Relaxed structures: R-3m RbLaSe2(10-14) on F-43m GaAs(110)

3 cells of RbLaSe2(10-14) on 6 of GaAs(110), with [20-2-1] along [1-1-1]; the film is strained by +4.0% and +3.8% in the plane and −1.4% along its normal. The learned potential PET-MAD placed the film on the substrate, for up to three pairs of terminations. DFT then relaxed up to 6 Å on each side of the interface, with the rest of the substrate held and the rest of the film rigid, and the same atoms of each slab alone.

The interface (72 As, 72 Ga, 18 La, 18 Rb and 36 Se atoms), relaxed in r2SCAN+rVV10:
216
Lattice="7.9899 5.6497 0 -7.9899 11.2994 0 0 0 56" pbc="T T F"
As -0.008 1.229 7.343
As -4.003 6.878 7.343
As -0.008 6.878 7.343
As 3.987 6.878 7.343
As -4.003 12.528 7.343
As -0.008 12.528 7.343
Ga 1.99 2.421 8.012
Ga -2.005 8.071 8.012
Ga 1.99 8.071 8.012
Ga 5.985 8.071 8.012
Ga -2.005 13.72 8.012
Ga 1.99 13.72 8.012
Ga -0.001 0.015 9.496
Ga -3.996 5.665 9.496
Ga -0.001 5.665 9.496
Ga 3.994 5.665 9.496
Ga -3.996 11.314 9.496
Ga -0.001 11.314 9.496
As -2 4.246 9.596
As 1.995 4.246 9.596
As 5.99 4.246 9.596
As -5.995 9.896 9.596
As -2 9.896 9.596
As 1.995 9.896 9.596
As -0.001 1.387 11.562
Ga 1.997 2.811 11.594
As -3.996 7.037 11.562
As -0.001 7.037 11.562
As 3.994 7.037 11.562
Ga -1.998 8.46 11.594
Ga 1.997 8.46 11.594
Ga 5.992 8.46 11.594
As -3.996 12.687 11.562
As -0.001 12.687 11.562
Ga -1.998 14.11 11.594
Ga 1.997 14.11 11.594
Ga 0 0 13.575
As -1.998 4.237 13.575
As 1.998 4.237 13.575
As 5.992 4.237 13.575
Ga -3.995 5.65 13.575
Ga 0 5.65 13.575
Ga 3.995 5.65 13.575
As -5.992 9.887 13.575
As -1.997 9.887 13.575
As 1.997 9.887 13.575
Ga -3.995 11.299 13.575
Ga 0 11.299 13.575
As 0 1.412 15.573
Ga -1.997 2.825 15.573
Ga 1.998 2.825 15.573
As -3.995 7.062 15.573
As 0 7.062 15.573
As 3.995 7.062 15.573
Ga -5.992 8.475 15.573
Ga -1.998 8.475 15.573
Ga 1.998 8.475 15.573
As -3.995 12.712 15.573
As 0 12.712 15.573
Ga -1.998 14.124 15.573
Ga 0 0 17.57
As -1.998 4.237 17.57
As 1.998 4.237 17.57
As 5.992 4.237 17.57
Ga -3.995 5.65 17.57
Ga 0 5.65 17.57
Ga 3.995 5.65 17.57
As -5.992 9.887 17.57
As -1.997 9.887 17.57
As 1.997 9.887 17.57
Ga -3.995 11.299 17.57
Ga 0 11.299 17.57
As 0 1.412 19.568
Ga -1.997 2.825 19.568
Ga 1.998 2.825 19.568
As -3.995 7.062 19.568
As 0 7.062 19.568
As 3.995 7.062 19.568
Ga -5.992 8.475 19.568
Ga -1.998 8.475 19.568
Ga 1.998 8.475 19.568
As -3.995 12.712 19.568
As 0 12.712 19.568
Ga -1.998 14.124 19.568
Ga 0 0 21.565
As -1.998 4.237 21.565
As 1.998 4.237 21.565
As 5.992 4.237 21.565
Ga -3.995 5.65 21.565
Ga 0 5.65 21.565
Ga 3.995 5.65 21.565
As -5.992 9.887 21.565
As -1.997 9.887 21.565
As 1.997 9.887 21.565
Ga -3.995 11.299 21.565
Ga 0 11.299 21.565
As 0 1.412 23.563
Ga -1.997 2.825 23.563
Ga 1.998 2.825 23.563
As -3.995 7.062 23.563
As 0 7.062 23.563
As 3.995 7.062 23.563
Ga -5.992 8.475 23.563
Ga -1.998 8.475 23.563
Ga 1.998 8.475 23.563
As -3.995 12.712 23.563
As 0 12.712 23.563
Ga -1.998 14.124 23.563
As 5.968 4.245 25.548
As 2.01 4.259 25.546
As -1.974 9.885 25.548
Ga -3.984 11.285 25.535
Ga 3.974 11.289 25.536
Ga -0.007 16.918 25.504
As -2.019 4.229 25.575
Ga -0.004 5.647 25.554
Ga 3.987 5.705 25.642
As 2.011 9.828 25.6
As -5.99 9.872 25.565
Ga 0.039 11.277 25.566
As -0.023 1.504 27.409
Ga 2.004 2.861 27.546
As -3.986 7.129 27.503
As -3.97 12.765 27.509
Ga -1.902 14.123 27.531
As 0.025 7.083 27.573
Ga -1.975 8.509 27.572
Ga 5.911 8.458 27.593
As 0.01 12.657 27.583
Ga 1.944 14.125 27.594
Ga 2.061 8.504 27.708
As 3.984 6.963 27.794
Ga -0.004 16.67 28.949
Ga -4 10.906 29.025
Ga 0.003 5.191 29.074
Ga 3.991 10.971 29.074
Ga -0.095 11.26 29.615
As -1.843 15.311 29.646
As 1.954 3.932 29.726
As -2.033 4.055 29.718
Ga 4.044 5.234 29.747
As -2.031 9.737 29.658
As -6.056 9.819 29.686
As 1.979 9.878 29.765
Se -0.465 12.301 31.884
Se 4.382 5.195 32.266
Rb -4.578 12.672 32.262
La -0.124 15.378 32.45
Se -0.037 1.427 32.721
Rb 0.88 5.211 32.712
La 4.971 8.068 32.687
Rb -1.597 8.684 32.761
La 2.34 11.481 32.798
Se -2.705 5.437 32.903
Se 2.064 8.546 32.932
Se -5.272 8.919 32.931
Se -0.33 15.389 35.452
Se 5.134 7.937 35.646
Rb 4.037 4.446 35.711
Se 2.351 11.68 35.724
Rb -1.304 11.896 35.727
La 0.095 1.544 35.757
La -5.269 9.103 35.834
La -2.578 5.353 35.877
Se -4.896 12.188 35.931
Se 0.421 4.616 35.997
Rb 1.448 8.159 36.016
Se -2.247 8.413 36.032
Se 0.141 1.615 38.837
Se -2.523 5.382 38.837
Se -5.186 9.148 38.837
La 0.501 4.689 39.008
Rb 4.493 7.519 39.009
La -2.162 8.455 39.008
Rb 1.83 11.286 39.009
La -4.826 12.222 39.008
Rb -0.833 15.052 39.009
Se 3.519 3.998 39.181
Se 0.856 7.764 39.181
Se -1.807 11.531 39.181
Se 0.591 4.758 42.018
Se -2.072 8.525 42.018
Se -4.736 12.291 42.018
Rb -0.383 1.246 42.19
La 3.614 4.065 42.189
Rb -3.047 5.013 42.19
La 0.951 7.832 42.189
Rb -5.71 8.779 42.19
La -1.712 11.598 42.189
Se 3.97 7.141 42.363
Se 1.306 10.908 42.363
Se -1.357 14.674 42.363
Se 3.676 4.11 45.215
Se 1.012 7.877 45.215
Se -1.651 11.643 45.215
Rb 0.063 4.382 45.368
La 4.006 7.171 45.388
Rb -2.601 8.149 45.368
La 1.343 10.937 45.388
Rb -5.264 11.915 45.368
La -1.32 14.704 45.388
Se 7.042 6.493 45.452
Se 4.379 10.259 45.452
Se 1.716 14.026 45.452
La 7.227 6.625 48.325
Se 4.179 7.292 48.35
La 4.564 10.392 48.325
Se 1.515 11.059 48.35
La 1.901 14.158 48.325
Se -1.148 14.825 48.35
Rb 3.148 3.739 48.624
Rb 0.485 7.505 48.624
Rb -2.178 11.271 48.624
Se -0.556 3.943 48.671
Se -3.22 7.709 48.671
Se -5.883 11.476 48.671

The strained slab of R-3m RbLaSe2(10-14) alone (18 La, 18 Rb and 36 Se atoms), relaxed in r2SCAN+rVV10:
72
Lattice="7.9899 5.6497 0 -7.9899 11.2994 0 0 0 30.24" pbc="T T F"
Se 4.657 4.805 7.057
Rb 0.944 5.004 7.064
Se 1.993 8.573 7.058
Rb -1.701 8.774 7.058
Se -0.669 12.338 7.056
Rb -4.379 12.54 7.059
Se -0.084 1.453 7.342
Se -2.745 5.218 7.342
Se -5.409 8.986 7.342
La 4.871 7.783 7.37
La 2.209 11.551 7.369
La -0.457 15.315 7.37
La 0.105 1.585 10.327
La -2.559 5.352 10.328
Se 5.061 7.915 10.253
La -5.221 9.119 10.327
Se 2.398 11.683 10.253
Se -0.265 15.448 10.253
Rb 4.045 4.375 10.36
Rb 1.379 8.135 10.357
Rb -1.282 11.899 10.358
Se 0.431 4.641 10.492
Se -2.231 8.407 10.492
Se -4.895 12.174 10.492
Se 0.141 1.612 13.355
Se -2.523 5.378 13.355
Se -5.186 9.145 13.355
La 0.501 4.685 13.526
Rb 4.493 7.516 13.527
La -2.162 8.452 13.526
Rb 1.83 11.282 13.527
La -4.826 12.218 13.526
Rb -0.833 15.049 13.527
Se 3.519 3.994 13.7
Se 0.856 7.761 13.7
Se -1.807 11.527 13.7
Se 0.591 4.755 16.536
Se -2.072 8.521 16.536
Se -4.736 12.288 16.536
Rb -0.383 1.243 16.709
La 3.614 4.062 16.708
Rb -3.047 5.009 16.709
La 0.951 7.828 16.708
Rb -5.71 8.775 16.709
La -1.712 11.595 16.708
Se 3.97 7.138 16.881
Se 1.306 10.904 16.881
Se -1.357 14.671 16.881
Se 3.676 4.107 19.733
Se 1.012 7.873 19.733
Se -1.651 11.64 19.733
Rb 0.063 4.379 19.886
La 4.006 7.167 19.906
Rb -2.601 8.145 19.886
La 1.343 10.934 19.906
Rb -5.264 11.912 19.886
La -1.32 14.7 19.906
Se 7.042 6.489 19.97
Se 4.379 10.256 19.97
Se 1.716 14.022 19.97
La 7.227 6.622 22.843
La 4.564 10.388 22.843
La 1.901 14.155 22.843
Se 4.179 7.289 22.868
Se 1.515 11.055 22.868
Se -1.148 14.822 22.868
Rb 3.148 3.735 23.143
Rb 0.485 7.501 23.143
Rb -2.178 11.268 23.143
Se -0.556 3.939 23.19
Se -3.22 7.706 23.19
Se -5.883 11.472 23.19
